Relaxed structures: I4/mcm RbN3(001) on I-42d CuGaS2(110)

3 cells of RbN3(001) on 3 of CuGaS2(110), with [010] along [1-11]; the film is strained by +3.0% and −2.6% in the plane and +0.6% along its normal. The learned potential PET-MAD placed the film on the substrate, for up to three pairs of terminations. DFT then relaxed up to 6 Å on each side of the interface, with the rest of the substrate held and the rest of the film rigid, and the same atoms of each slab alone.

The interface (36 Cu, 36 Ga, 90 N, 30 Rb and 72 S atoms), relaxed in r2SCAN+rVV10:
264
Lattice="6.4373 0 0 0.2435 18.2918 0 0 0 56" pbc="T T F"
S 3.248 2.337 7.571
S 1.183 8.434 7.571
S 5.556 14.531 7.571
S 5.389 5.406 7.895
S 3.324 11.504 7.895
S 1.26 17.601 7.895
Ga 2.929 0.373 8.416
Cu 5.068 3.237 8.424
Ga 0.864 6.47 8.416
Cu 3.003 9.334 8.424
Ga 5.237 12.568 8.416
Cu 0.939 15.431 8.424
Cu 2.353 2.87 9.592
Cu 0.289 8.968 9.592
Cu 4.661 15.065 9.592
S 0.088 2.283 9.803
S 2.195 5.25 9.77
Ga 4.312 6.092 9.768
S 4.461 8.38 9.803
S 6.568 11.347 9.77
Ga 2.247 12.189 9.768
S 2.397 14.477 9.803
S 4.503 17.445 9.77
Ga 6.62 18.287 9.768
S 3.263 2.287 11.637
Ga 5.424 3.061 11.647
Cu 1.143 6.093 11.632
S 1.199 8.384 11.637
Ga 3.359 9.158 11.647
Cu 5.516 12.19 11.632
S 5.572 14.482 11.637
Ga 1.295 15.255 11.647
Cu 3.451 18.287 11.632
S 5.42 5.346 11.654
S 3.355 11.443 11.654
S 1.29 17.541 11.654
Cu 0 0 13.523
S 6.467 2.285 13.525
Ga 2.186 3.049 13.523
S 2.218 5.337 13.521
Cu 4.373 6.097 13.523
S 4.402 8.382 13.525
Ga 0.122 9.146 13.523
S 0.153 11.434 13.521
Cu 2.308 12.194 13.523
S 2.337 14.48 13.525
Ga 4.495 15.243 13.523
S 4.526 17.531 13.521
Ga 3.219 0 15.399
S 3.25 2.288 15.4
Cu 5.405 3.049 15.399
S 5.434 5.334 15.397
Ga 1.154 6.097 15.399
S 1.185 8.385 15.4
Cu 3.34 9.146 15.399
S 3.37 11.431 15.397
Ga 5.527 12.194 15.399
S 5.558 14.482 15.4
Cu 1.276 15.243 15.399
S 1.305 17.528 15.397
Ga 0 0 17.274
S 0.031 2.288 17.273
Cu 2.186 3.049 17.274
S 2.216 5.334 17.276
Ga 4.373 6.097 17.274
S 4.404 8.385 17.273
Cu 0.122 9.146 17.274
S 6.588 11.431 17.276
Ga 2.308 12.194 17.274
S 2.34 14.482 17.273
Cu 4.495 15.243 17.274
S 4.524 17.528 17.276
S 3.248 2.285 19.148
S 1.183 8.382 19.148
S 5.556 14.48 19.148
Cu 3.219 0 19.15
Ga 5.405 3.049 19.15
S 5.436 5.337 19.152
Cu 1.154 6.097 19.15
Ga 3.34 9.146 19.15
S 3.372 11.434 19.152
Cu 5.527 12.194 19.15
Ga 1.276 15.243 19.15
S 1.307 17.531 19.152
Cu 0 0 21.026
S 6.467 2.285 21.028
Ga 2.186 3.049 21.026
S 2.218 5.337 21.024
Cu 4.373 6.097 21.026
S 4.402 8.382 21.028
Ga 0.122 9.146 21.026
S 0.153 11.434 21.024
Cu 2.308 12.194 21.026
S 2.337 14.48 21.028
Ga 4.495 15.243 21.026
S 4.526 17.531 21.024
Ga 3.219 0 22.902
S 3.25 2.288 22.904
Cu 5.405 3.049 22.902
S 5.434 5.334 22.9
Ga 1.154 6.097 22.902
S 1.185 8.385 22.904
Cu 3.34 9.146 22.902
S 3.37 11.431 22.9
Ga 5.527 12.194 22.902
S 5.558 14.482 22.904
Cu 1.276 15.243 22.902
S 1.305 17.528 22.9
Cu 6.517 9.163 24.736
Cu 4.453 15.26 24.748
Ga 0.008 0.019 24.77
S 0.051 2.306 24.783
Cu 2.22 3.042 24.807
S 2.223 5.329 24.797
Ga 4.382 6.093 24.787
S 4.375 8.385 24.776
S 6.582 11.439 24.787
Ga 2.301 12.211 24.762
S 2.296 14.499 24.78
S 4.527 17.544 24.801
S 1.139 8.326 26.57
Ga 3.259 9.164 26.63
S 3.387 11.452 26.63
S 5.472 14.427 26.62
Ga 1.165 15.252 26.636
S 1.335 17.541 26.644
S 3.305 2.246 26.668
Ga 5.452 3.054 26.691
S 5.482 5.347 26.671
Cu 1.272 6.036 26.785
Cu 5.618 12.127 26.767
Cu 3.588 18.226 26.807
Cu 5.992 0.096 28.039
Cu 3.964 6.232 28.044
Cu 1.855 12.313 27.999
Ga 6.405 9.2 28.292
Ga 2.222 3.174 28.432
Ga 4.276 15.278 28.354
S 4.247 8.432 28.526
S 2.133 14.498 28.536
S 0.08 2.274 28.575
S 6.465 11.357 28.737
S 2.097 5.346 28.79
S 4.395 17.453 28.809
N 0.69 8.292 29.966
N 4.753 14.397 30.084
N 3.078 2.591 30.168
N 6.414 7.419 30.371
N 3.913 1.866 30.61
N 5.703 13.856 30.562
N 5.722 6.592 30.77
N 4.693 1.2 31.14
N 6.559 13.336 31.124
Rb 1.297 0.636 31.288
Rb 2.811 6.967 31.647
Rb 5.727 3.989 31.813
Rb 5.868 10.289 31.844
Rb 2.772 13.043 31.796
Rb 5.404 16.529 31.997
N 3.43 9.311 33.504
N 1.593 16.997 33.468
N 3.314 3.222 33.615
N 2.462 4.032 33.587
N 1.608 4.848 33.557
N 0.171 7.914 33.591
N 2.57 10.109 33.601
N 2.443 16.189 33.581
N 6.457 1.823 33.741
N 5.758 7.107 33.707
N 1.712 10.912 33.694
N 3.296 15.386 33.694
N 4.906 6.302 33.815
N 4.901 12.353 33.779
N 5.617 1.017 33.931
N 5.729 13.187 33.905
N 6.552 14.013 34.012
N 4.785 0.21 34.105
Rb 2.341 1.019 35.502
Rb 2.445 7.061 35.496
Rb 5.636 4.043 35.571
Rb 5.712 10.064 35.561
Rb 2.523 13.148 35.593
Rb 5.785 16.216 35.685
N 0.239 0.473 37.475
N 5.582 0.901 37.479
N 4.488 1.33 37.481
N 1.306 3.516 37.479
N 2.397 3.95 37.48
N 3.49 4.382 37.48
N 0.321 6.57 37.475
N 5.664 6.999 37.479
N 4.569 7.427 37.481
N 1.387 9.613 37.479
N 2.478 10.047 37.48
N 3.571 10.48 37.48
N 0.402 12.667 37.475
N 5.745 13.096 37.479
N 4.65 13.524 37.481
N 1.468 15.71 37.479
N 2.559 16.145 37.48
N 3.652 16.577 37.48
Rb 2.36 0.905 39.33
Rb 5.621 3.958 39.331
Rb 2.441 7.002 39.33
Rb 5.702 10.055 39.331
Rb 2.522 13.099 39.33
Rb 5.783 16.153 39.331
N 4.484 0.467 41.179
N 5.575 0.901 41.181
N 0.23 1.334 41.18
N 3.499 3.521 41.175
N 2.405 3.95 41.179
N 1.31 4.378 41.181
N 4.565 6.565 41.179
N 5.656 6.999 41.181
N 0.311 7.431 41.18
N 3.58 9.619 41.175
N 2.486 10.047 41.179
N 1.391 10.476 41.181
N 4.646 12.662 41.179
N 5.737 13.096 41.181
N 0.393 13.528 41.18
N 3.661 15.716 41.175
N 2.567 16.145 41.179
N 1.472 16.573 41.181
Rb 2.361 0.91 43.031
Rb 5.619 3.953 43.03
Rb 2.442 7.007 43.031
Rb 5.7 10.051 43.03
Rb 2.524 13.104 43.031
Rb 5.781 16.148 43.03
N 1.537 3.152 44.893
N 2.396 3.955 44.885
N 3.256 4.756 44.889
N 1.619 9.249 44.893
N 2.477 10.052 44.885
N 3.337 10.853 44.889
N 1.7 15.346 44.893
N 2.558 16.149 44.885
N 3.418 16.951 44.889
N 6.433 0.091 44.951
N 5.585 0.906 44.955
N 4.736 1.719 44.952
N 6.514 6.189 44.951
N 5.666 7.003 44.955
N 4.817 7.816 44.952
N 6.595 12.286 44.951
N 5.747 13.101 44.955
N 4.898 13.914 44.952
Rb 2.362 0.905 46.787
Rb 5.613 3.961 46.794
Rb 2.443 7.003 46.787
Rb 5.694 10.058 46.794
Rb 2.525 13.1 46.787
Rb 5.775 16.155 46.794
N 4.679 0.173 48.309
N 5.588 0.919 48.316
N 0.06 1.665 48.315
N 4.761 6.27 48.309
N 5.669 7.016 48.316
N 0.141 7.762 48.315
N 4.842 12.367 48.309
N 5.75 13.114 48.316
N 0.222 13.859 48.315

The strained slab of I4/mcm RbN3(001) alone (90 N and 30 Rb atoms), relaxed in r2SCAN+rVV10:
120
Lattice="6.4373 0 0 0.2435 18.2918 0 0 0 32" pbc="T T F"
N 0.038 0.219 7.031
N 5.571 0.972 7.03
N 4.666 1.724 7.036
N 0.123 6.316 7.031
N 5.654 7.068 7.031
N 4.748 7.819 7.037
N 0.202 12.412 7.031
N 5.734 13.165 7.031
N 4.829 13.917 7.037
Rb 2.347 0.98 8.513
Rb 5.601 4.027 8.489
Rb 2.429 7.076 8.515
Rb 5.683 10.123 8.489
Rb 2.51 13.174 8.514
Rb 5.764 16.221 8.489
N 4.701 0.174 10.358
N 5.56 0.979 10.355
N 6.418 1.784 10.356
N 3.246 3.225 10.396
N 2.385 4.029 10.405
N 1.524 4.832 10.406
N 4.783 6.271 10.36
N 5.641 7.076 10.356
N 6.5 7.881 10.357
N 3.328 9.322 10.397
N 2.467 10.126 10.405
N 1.606 10.93 10.405
N 4.864 12.368 10.358
N 5.723 13.173 10.355
N 6.581 13.979 10.357
N 3.408 15.419 10.398
N 2.548 16.223 10.405
N 1.687 17.028 10.404
Rb 5.767 16.225 12.25
Rb 2.336 0.986 12.252
Rb 5.604 4.03 12.25
Rb 2.417 7.083 12.252
Rb 5.686 10.128 12.25
Rb 2.499 13.18 12.252
N 0.219 0.484 14.191
N 5.562 0.913 14.194
N 4.467 1.341 14.197
N 1.285 3.527 14.195
N 2.377 3.962 14.196
N 3.469 4.394 14.196
N 0.3 6.582 14.191
N 5.643 7.01 14.194
N 4.548 7.439 14.197
N 1.366 9.625 14.195
N 2.458 10.059 14.196
N 3.55 10.491 14.196
N 0.381 12.679 14.191
N 5.724 13.107 14.194
N 4.63 13.536 14.197
N 1.448 15.722 14.195
N 2.539 16.156 14.196
N 3.631 16.588 14.196
Rb 2.339 0.916 16.046
Rb 5.6 3.97 16.047
Rb 2.42 7.013 16.046
Rb 5.681 10.067 16.047
Rb 2.502 13.111 16.046
Rb 5.762 16.164 16.047
N 4.463 0.479 17.895
N 5.555 0.913 17.896
N 0.21 1.345 17.895
N 3.478 3.533 17.89
N 2.384 3.962 17.894
N 1.289 4.39 17.897
N 4.545 6.576 17.895
N 5.636 7.01 17.896
N 0.291 7.442 17.895
N 3.559 9.63 17.89
N 2.465 10.059 17.894
N 1.371 10.487 17.897
N 4.626 12.673 17.895
N 5.717 13.107 17.896
N 0.372 13.54 17.895
N 3.64 15.727 17.89
N 2.546 16.156 17.894
N 1.452 16.584 17.897
Rb 2.341 0.921 19.747
Rb 5.598 3.965 19.745
Rb 2.422 7.018 19.747
Rb 5.679 10.062 19.745
Rb 2.503 13.116 19.747
Rb 5.761 16.159 19.745
N 1.517 3.163 21.608
N 2.375 3.966 21.601
N 3.235 4.768 21.604
N 1.598 9.261 21.608
N 2.457 10.063 21.601
N 3.316 10.865 21.604
N 1.679 15.358 21.608
N 2.538 16.161 21.601
N 3.398 16.962 21.604
N 6.412 0.103 21.667
N 5.565 0.918 21.67
N 4.715 1.731 21.668
N 6.493 6.2 21.667
N 5.646 7.015 21.67
N 4.797 7.828 21.668
N 6.574 12.297 21.667
N 5.727 13.112 21.67
N 4.878 13.925 21.668
Rb 2.342 0.917 23.502
Rb 5.593 3.973 23.509
Rb 2.423 7.014 23.502
Rb 5.674 10.07 23.509
Rb 2.504 13.111 23.502
Rb 5.755 16.167 23.509
N 4.659 0.184 25.025
N 5.567 0.931 25.031
N 0.039 1.676 25.031
N 4.74 6.281 25.025
N 5.649 7.028 25.031
N 0.121 7.774 25.031
N 4.821 12.379 25.025
N 5.73 13.125 25.031
N 0.202 13.871 25.031

The interface (36 Cu, 36 Ga, 90 N, 30 Rb and 72 S atoms), relaxed in r2SCAN+rVV10:
264
Lattice="6.4373 0 0 0.2435 18.2918 0 0 0 56" pbc="T T F"
S 3.248 2.337 6.942
S 1.183 8.434 6.942
S 5.556 14.531 6.942
S 5.389 5.406 7.267
S 3.324 11.504 7.267
S 1.26 17.601 7.267
Ga 2.929 0.373 7.787
Cu 5.068 3.237 7.796
Ga 0.864 6.47 7.787
Cu 3.003 9.334 7.796
Ga 5.237 12.568 7.787
Cu 0.939 15.431 7.796
Cu 2.353 2.87 8.964
Cu 0.289 8.968 8.964
Cu 4.661 15.065 8.964
S 2.195 5.25 9.142
Ga 4.312 6.092 9.139
S 6.568 11.347 9.142
Ga 2.247 12.189 9.139
S 4.503 17.445 9.142
Ga 6.62 18.287 9.139
S 0.088 2.283 9.175
S 4.461 8.38 9.175
S 2.397 14.477 9.175
S 3.263 2.287 11.008
Ga 5.424 3.061 11.018
S 5.42 5.346 11.026
Cu 1.143 6.093 11.004
S 1.199 8.384 11.008
Ga 3.359 9.158 11.018
S 3.355 11.443 11.026
Cu 5.516 12.19 11.004
S 5.572 14.482 11.008
Ga 1.295 15.255 11.018
S 1.29 17.541 11.026
Cu 3.451 18.287 11.004
Cu 0 0 12.895
S 6.467 2.285 12.896
Ga 2.186 3.049 12.895
S 2.218 5.337 12.893
Cu 4.373 6.097 12.895
S 4.402 8.382 12.896
Ga 0.122 9.146 12.895
S 0.153 11.434 12.893
Cu 2.308 12.194 12.895
S 2.337 14.48 12.896
Ga 4.495 15.243 12.895
S 4.526 17.531 12.893
Ga 3.219 0 14.77
S 3.25 2.288 14.772
Cu 5.405 3.049 14.77
S 5.434 5.334 14.768
Ga 1.154 6.097 14.77
S 1.185 8.385 14.772
Cu 3.34 9.146 14.77
S 3.37 11.431 14.768
Ga 5.527 12.194 14.77
S 5.558 14.482 14.772
Cu 1.276 15.243 14.77
S 1.305 17.528 14.768
Ga 0 0 16.646
S 0.031 2.288 16.644
Cu 2.186 3.049 16.646
S 2.216 5.334 16.648
Ga 4.373 6.097 16.646
S 4.404 8.385 16.644
Cu 0.122 9.146 16.646
S 6.588 11.431 16.648
Ga 2.308 12.194 16.646
S 2.34 14.482 16.644
Cu 4.495 15.243 16.646
S 4.524 17.528 16.648
Cu 3.219 0 18.522
S 3.248 2.285 18.52
Ga 5.405 3.049 18.522
S 5.436 5.337 18.524
Cu 1.154 6.097 18.522
S 1.183 8.382 18.52
Ga 3.34 9.146 18.522
S 3.372 11.434 18.524
Cu 5.527 12.194 18.522
S 5.556 14.48 18.52
Ga 1.276 15.243 18.522
S 1.307 17.531 18.524
Cu 0 0 20.398
S 6.467 2.285 20.399
Ga 2.186 3.049 20.398
S 2.218 5.337 20.396
Cu 4.373 6.097 20.398
S 4.402 8.382 20.399
Ga 0.122 9.146 20.398
S 0.153 11.434 20.396
Cu 2.308 12.194 20.398
S 2.337 14.48 20.399
Ga 4.495 15.243 20.398
S 4.526 17.531 20.396
Ga 3.219 0 22.273
S 3.25 2.288 22.275
Cu 5.405 3.049 22.273
S 5.434 5.334 22.272
Ga 1.154 6.097 22.273
S 1.185 8.385 22.275
Cu 3.34 9.146 22.273
S 3.37 11.431 22.272
Ga 5.527 12.194 22.273
S 5.558 14.482 22.275
Cu 1.276 15.243 22.273
S 1.305 17.528 22.272
Ga 0.017 0.014 24.146
S 6.459 2.3 24.147
Ga 4.388 6.115 24.14
Ga 2.314 12.213 24.135
Cu 2.188 3.037 24.172
S 2.233 5.336 24.159
S 4.378 8.4 24.153
Cu 6.547 9.132 24.166
S 0.159 11.433 24.158
S 2.316 14.499 24.152
Cu 4.483 15.238 24.157
S 4.536 17.536 24.172
S 3.257 2.173 26.014
Ga 5.368 3.037 26.042
S 5.492 5.329 25.989
S 1.152 8.298 26.036
Ga 3.277 9.136 26.045
S 3.397 11.432 25.994
S 5.527 14.414 26.029
Ga 1.22 15.236 26.044
S 1.353 17.531 26.012
Cu 1.29 5.93 26.201
Cu 5.632 12.059 26.17
Cu 3.625 18.101 26.254
Ga 1.919 3.417 27.327
Cu 6.089 0.185 27.415
Cu 4.095 6.312 27.406
Ga 6.246 9.522 27.38
Cu 1.956 12.393 27.389
Ga 4.207 15.623 27.41
S 6.449 2.362 27.925
S 4.336 8.472 27.941
S 2.284 14.557 27.936
S 2.262 5.386 28.177
S 6.539 11.521 28.177
S 4.523 17.587 28.288
Rb 1.386 16.996 30.697
Rb 0.763 4.651 31.062
Rb 1.655 10.936 31.067
N 0.245 0.89 32.307
N 5.596 10.145 32.312
N 2.187 14.808 32.335
N 5.498 16.268 32.277
N 4.57 16.992 32.315
N 3.23 5.538 32.379
N 3.642 17.715 32.358
N 1.045 1.728 32.524
N 0.329 7.009 32.543
N 1.388 13.957 32.498
N 4.151 4.846 32.613
N 1.173 7.825 32.594
N 2.017 8.641 32.647
N 4.684 10.839 32.578
N 1.839 2.571 32.734
N 0.595 13.103 32.656
N 5.078 4.159 32.852
N 3.767 11.525 32.85
Rb 4.555 14.027 34.148
Rb 4.318 1.68 34.175
Rb 4.42 7.857 34.15
Rb 1.334 17.002 34.316
Rb 1.12 4.832 34.507
Rb 1.272 10.892 34.504
N 1.984 0.929 36.161
N 1.123 1.732 36.2
N 0.261 2.533 36.238
N 3.507 3.99 36.191
N 4.359 4.802 36.205
N 5.209 5.616 36.22
N 2.074 7.075 36.219
N 1.198 7.862 36.215
N 0.323 8.65 36.211
N 3.625 10.109 36.224
N 4.477 10.92 36.205
N 5.33 11.731 36.186
N 2.15 13.185 36.226
N 1.287 13.986 36.191
N 0.425 14.788 36.156
N 3.676 16.207 36.155
N 4.547 17 36.158
N 5.418 17.793 36.16
Rb 4.338 1.76 38.007
Rb 1.162 4.814 38.008
Rb 4.419 7.857 38.007
Rb 1.243 10.911 38.008
Rb 4.5 13.955 38.007
Rb 1.324 17.008 38.008
N 0.025 1.323 39.856
N 1.116 1.757 39.858
N 2.209 2.189 39.857
N 5.477 4.377 39.852
N 4.383 4.806 39.856
N 3.288 5.234 39.859
N 0.106 7.42 39.856
N 1.197 7.854 39.858
N 2.29 8.287 39.857
N 5.558 10.474 39.852
N 4.464 10.903 39.856
N 3.369 11.331 39.859
N 0.187 13.517 39.856
N 1.279 13.951 39.858
N 2.371 14.384 39.857
N 5.639 16.571 39.852
N 4.545 17 39.856
N 3.451 17.428 39.859
Rb 4.34 1.765 41.708
Rb 1.16 4.809 41.707
Rb 4.421 7.862 41.708
Rb 1.241 10.906 41.707
Rb 4.502 13.96 41.708
Rb 1.322 17.003 41.707
N 2.218 1.328 43.552
N 1.124 1.757 43.556
N 0.029 2.185 43.559
N 3.284 4.372 43.556
N 4.376 4.805 43.558
N 5.468 5.238 43.557
N 2.299 7.426 43.552
N 1.205 7.854 43.556
N 0.11 8.283 43.559
N 3.365 10.469 43.556
N 4.457 10.903 43.558
N 5.549 11.335 43.557
N 2.38 13.523 43.552
N 1.286 13.951 43.556
N 0.191 14.38 43.559
N 3.446 16.566 43.556
N 4.538 17 43.558
N 5.63 17.432 43.557
Rb 1.165 4.875 45.418
Rb 1.246 10.973 45.418
Rb 1.327 17.07 45.418
Rb 4.336 1.8 45.668
Rb 4.418 7.898 45.668
Rb 4.499 13.995 45.668
N 1.107 1.801 47.348
N 1.906 2.662 47.315
N 1.189 7.898 47.348
N 1.987 8.759 47.315
N 1.27 13.995 47.348
N 2.068 14.857 47.315
N 0.31 0.939 47.383
N 5.294 4.122 47.411
N 4.374 4.854 47.43
N 3.453 5.585 47.448
N 0.391 7.037 47.383
N 5.375 10.219 47.411
N 4.455 10.952 47.43
N 3.534 11.682 47.448
N 0.472 13.134 47.383
N 5.456 16.317 47.411
N 4.537 17.049 47.43
N 3.615 17.779 47.448
Rb 1.149 4.827 49.013
Rb 1.23 10.925 49.013
Rb 1.311 17.022 49.013

The strained slab of I4/mcm RbN3(001) alone (90 N and 30 Rb atoms), relaxed in r2SCAN+rVV10:
120
Lattice="6.4373 0 0 0.2435 18.2918 0 0 0 32" pbc="T T F"
Rb 1.14 4.803 6.971
Rb 1.237 10.908 6.97
Rb 1.31 17.002 6.968
N 5.293 4.099 8.527
N 4.366 4.825 8.507
N 3.44 5.551 8.485
N 5.38 10.193 8.506
N 4.454 10.919 8.506
N 3.527 11.645 8.506
N 5.458 16.292 8.515
N 4.532 17.018 8.505
N 3.605 17.744 8.494
N 0.301 0.917 8.553
N 1.109 1.771 8.579
N 1.916 2.627 8.6
N 0.383 7.013 8.555
N 1.191 7.868 8.576
N 1.999 8.723 8.592
N 0.466 13.11 8.562
N 1.274 13.965 8.579
N 2.081 14.821 8.591
Rb 4.335 1.77 10.234
Rb 4.416 7.869 10.228
Rb 4.497 13.967 10.233
Rb 1.156 4.831 10.514
Rb 1.236 10.925 10.514
Rb 1.318 17.024 10.512
N 0.251 2.571 12.248
N 3.52 4.013 12.232
N 4.375 4.822 12.23
N 5.23 5.631 12.228
N 0.332 8.668 12.247
N 3.601 10.109 12.23
N 4.456 10.918 12.23
N 5.311 11.728 12.229
N 0.413 14.766 12.246
N 3.681 16.207 12.231
N 4.537 17.016 12.23
N 5.393 17.825 12.229
N 1.986 0.977 12.253
N 1.119 1.774 12.25
N 2.067 7.075 12.253
N 1.2 7.871 12.25
N 2.148 13.171 12.254
N 1.28 13.969 12.25
Rb 4.334 1.77 14.104
Rb 1.157 4.823 14.105
Rb 4.415 7.867 14.104
Rb 1.239 10.921 14.105
Rb 4.496 13.964 14.104
Rb 1.32 17.018 14.105
N 5.473 4.387 15.949
N 5.554 10.484 15.949
N 5.635 16.581 15.949
N 0.021 1.333 15.953
N 1.112 1.766 15.954
N 2.204 2.199 15.954
N 4.379 4.815 15.952
N 3.284 5.244 15.955
N 0.102 7.43 15.953
N 1.193 7.864 15.954
N 2.286 8.296 15.954
N 4.46 10.912 15.952
N 3.365 11.341 15.955
N 0.183 13.527 15.953
N 1.274 13.961 15.954
N 2.367 14.393 15.954
N 4.541 17.01 15.952
N 3.446 17.438 15.955
Rb 4.335 1.775 17.805
Rb 1.156 4.819 17.804
Rb 4.417 7.872 17.805
Rb 1.237 10.916 17.804
Rb 4.498 13.969 17.805
Rb 1.318 17.013 17.804
N 2.214 1.338 19.648
N 2.295 7.435 19.648
N 2.376 13.532 19.648
N 1.119 1.767 19.652
N 6.462 2.195 19.655
N 3.28 4.381 19.653
N 4.371 4.815 19.654
N 5.464 5.247 19.654
N 1.2 7.864 19.652
N 6.543 8.292 19.655
N 3.361 10.478 19.653
N 4.452 10.912 19.654
N 5.545 11.345 19.654
N 1.282 13.961 19.652
N 6.624 14.389 19.655
N 3.442 16.576 19.653
N 4.534 17.01 19.654
N 5.626 17.442 19.654
Rb 1.161 4.885 21.514
Rb 1.242 10.982 21.514
Rb 1.323 17.08 21.514
Rb 4.332 1.81 21.764
Rb 4.413 7.907 21.764
Rb 4.494 14.005 21.764
N 1.103 1.811 23.445
N 1.902 2.672 23.411
N 1.184 7.908 23.445
N 1.983 8.769 23.411
N 1.266 14.005 23.445
N 2.064 14.866 23.411
N 0.305 0.949 23.479
N 5.29 4.132 23.507
N 4.37 4.864 23.526
N 3.448 5.594 23.544
N 0.386 7.046 23.479
N 5.371 10.229 23.507
N 4.451 10.961 23.526
N 3.529 11.692 23.544
N 0.468 13.144 23.479
N 5.452 16.326 23.507
N 4.532 17.059 23.526
N 3.611 17.789 23.544
Rb 1.145 4.837 25.109
Rb 1.226 10.934 25.109
Rb 1.307 17.032 25.109
